Relaxed crystal structures

Ag2Ru2O7 (Fd-3m), relaxed in r2SCAN+U:
{"group": "Fd-3m", "origin": 2, "cell": {"a": 10.1}, "sites": [["Ag", "16d", 0.5, 0.5, 0.5], ["Ru", "16c", 0, 0, 0], ["O", "48f", 0.3212, 0.125, 0.125], ["O", "8b", 0.375, 0.375, 0.375]]}

Pb3Ru3O10 (P-3m1), relaxed in r2SCAN:
{"group": "P-3m1", "cell": {"a": 7.292, "c": 17.861}, "sites": [["Pb", "1a", 0, 0, 0], ["Pb", "2d", "1/3", "2/3", 0.6736], ["Pb", "3f", 0.5, 0, 0.5], ["Pb", "6i", 0.8308, 0.1692, 0.1693], ["Ru", "1b", 0, 0, 0.5], ["Ru", "2d", "1/3", "2/3", 0.1666], ["Ru", "3e", 0.5, 0, 0], ["Ru", "6i", 0.8332, 0.1668, 0.6656], ["O", "2c", 0, 0, 0.1356], ["O", "2d", "1/3", "2/3", 0.5554], ["O", "6i", 0.8682, 0.1318, 0.559], ["O", "6i", 0.5379, 0.4621, 0.8942], ["O", "6i", 0.202, 0.798, 0.2256], ["O", "6i", 0.1289, 0.8711, 0.6893], ["O", "6i", 0.799, 0.201, 0.0244], ["O", "6i", 0.4628, 0.5372, 0.3571]]}

Pb5Ru8O26 (R-3m), relaxed in r2SCAN:
{"group": "R-3m", "cell": {"a": 7.24, "c": 34.749}, "sites": [["Pb", "9e", 0.5, 0, 0], ["Pb", "6c", 0, 0, 0.2396], ["Ru", "3a", 0, 0, 0], ["Ru", "3b", 0, 0, 0.5], ["Ru", "18h", 0.166, 0.834, 0.0844], ["O", "6c", 0, 0, 0.3063], ["O", "18h", 0.1364, 0.8636, 0.0277], ["O", "18h", 0.8716, 0.1284, 0.092], ["O", "18h", 0.4653, 0.5347, 0.0703], ["O", "18h", 0.2101, 0.7899, 0.135]]}

Ag8Ru8O27 (P-1), relaxed in r2SCAN:
{"group": "P-1", "cell": {"a": 7.248, "b": 9.478, "c": 10.511, "alpha": 110.05, "beta": 103.18, "gamma": 105.93}, "sites": [["Ag", "2i", 0.2111, 0.3822, 0.9964], ["Ag", "2i", 0.2769, 0.1091, 0.4923], ["Ag", "2i", 0.2805, 0.1093, 0.9944], ["Ag", "2i", 0.4166, 0.4381, 0.7301], ["Ru", "2i", 0.1628, 0.6697, 0.8348], ["Ru", "2i", 0.1695, 0.6648, 0.3391], ["Ru", "2i", 0.3344, 0.8266, 0.6662], ["Ru", "2i", 0.3373, 0.8362, 0.171], ["O", "1a", 0, 0, 0], ["O", "1b", 0, 0, 0.5], ["O", "1e", 0.5, 0.5, 0], ["O", "2i", 0.0781, 0.7364, 0.0014], ["O", "2i", 0.089, 0.7373, 0.4996], ["O", "2i", 0.1056, 0.4444, 0.8051], ["O", "2i", 0.1078, 0.4446, 0.3054], ["O", "2i", 0.1962, 0.8603, 0.306], ["O", "2i", 0.197, 0.8631, 0.8054], ["O", "2i", 0.3087, 0.6325, 0.6984], ["O", "2i", 0.3203, 0.6398, 0.2026], ["O", "2i", 0.3921, 0.0533, 0.1902], ["O", "2i", 0.3943, 0.0486, 0.6883], ["O", "2i", 0.4241, 0.7634, 0.0023], ["O", "2i", 0.4313, 0.7578, 0.5027]]}
